Relaxed surfaces of IrSSi (P21/c)

Miller indices refer to the conventional cell with roughly a = 5.8 Å, b = 5.8 Å, c = 5.9 Å, beta = 112.0°. A slab's termination, or an adsorbate's site, needn't be the most stable one. Unless it was free, the lattice is the bulk crystal's, which may come from another functional.

A (100) slab (8 Ir, 8 S and 8 Si atoms), relaxed in r2SCAN+rVV10 with the first 12 atoms held:
24
Lattice="5.8524 0 0 0 5.8701 0 0 0 23.4559" pbc="T T F"
Si 5.118 2.89 9.787
Si 3.66 5.825 9.787
Ir 2.947 2.154 10.503
Ir 5.832 5.089 10.503
S 0.703 1.434 10.842
S 2.223 4.369 10.842
S 3.629 1.399 12.614
S 5.15 4.334 12.614
Ir 0.021 0.679 12.953
Ir 2.905 3.614 12.953
Si 0.734 2.878 13.668
Si 2.192 5.813 13.668
S 5.214 0.772 7.004
S 3.564 3.707 7.004
Ir 2.976 0.048 7.676
Ir 5.802 2.983 7.676
Si 2.189 2.312 8.058
Si 0.737 5.247 8.058
Si 5.115 0.521 15.398
Si 3.663 3.456 15.398
Ir 0.05 2.784 15.78
Ir 2.876 5.719 15.78
S 2.288 2.061 16.452
S 0.638 4.996 16.452

A (001) slab (8 Ir, 8 S and 8 Si atoms), relaxed in r2SCAN+rVV10:
24
Lattice="5.8061 0 0 0 5.8524 0 0 0 24.029" pbc="T T F"
S 1.394 2.232 7.469
Si 4.476 0.725 7.787
Ir 3.663 2.847 7.765
S 2.936 5.053 7.858
Ir 0.778 0.022 8.227
Si 0.002 3.63 8.535
Si 3.677 2.226 9.987
S 0.556 0.676 10.339
Ir 2.817 0.036 10.395
Ir 5.779 2.948 10.907
S 2.203 3.656 10.937
Si 4.866 5.111 11.36
Si 2.721 0.741 12.669
S 5.384 2.196 13.092
Ir 1.808 2.905 13.122
Ir 4.77 5.816 13.634
S 1.224 5.177 13.69
Si 3.91 3.627 14.042
Si 1.779 2.222 15.494
Ir 1.003 5.83 15.802
S 4.65 0.799 16.171
Si 3.111 5.127 16.242
Ir 3.924 3.006 16.264
S 0.386 3.621 16.56

A (11-1) slab (12 Ir, 12 S and 12 Si atoms), relaxed in r2SCAN+rVV10:
36
Lattice="6.693 0 0 3.2907 7.5586 0 0 0 25.2859" pbc="T T F"
S 4.599 1.712 7.045
S 4.995 5.244 7.515
Si 8.277 7.159 7.853
Si 2.828 1.412 8.32
Ir 5.128 3.227 8.898
Ir 3.536 6.55 8.882
Ir 6.338 6.763 8.996
Ir 1.405 3.03 9.143
Si 3.213 4.343 9.557
S 6.574 4.58 9.958
Si 8.338 7.091 10.397
S 5.061 1.788 10.749
S 4.764 7.277 10.684
Si 1.55 2 11.218
S 3.337 4.411 11.81
Si 6.53 4.676 12.194
Ir 8.491 6.029 12.544
Ir 3.466 2.19 12.588
Ir 6.406 2.361 12.698
Ir 4.672 6.08 12.742
Si 6.633 7.433 13.092
S 6.535 0.14 13.476
Si 1.629 2.551 14.068
S 4.811 2.763 14.537
S 8.399 4.833 14.602
Si 4.825 5.018 14.889
S 6.589 7.529 15.328
Si 6.659 0.207 15.729
Ir 1.774 1.52 16.143
Ir 6.825 5.346 16.29
Ir 4.744 1.324 16.388
Ir 2.934 5.559 16.404
Si 7.045 3.139 16.966
Si 4.885 4.95 17.433
S 8.167 6.865 17.771
S 5.273 2.839 18.241
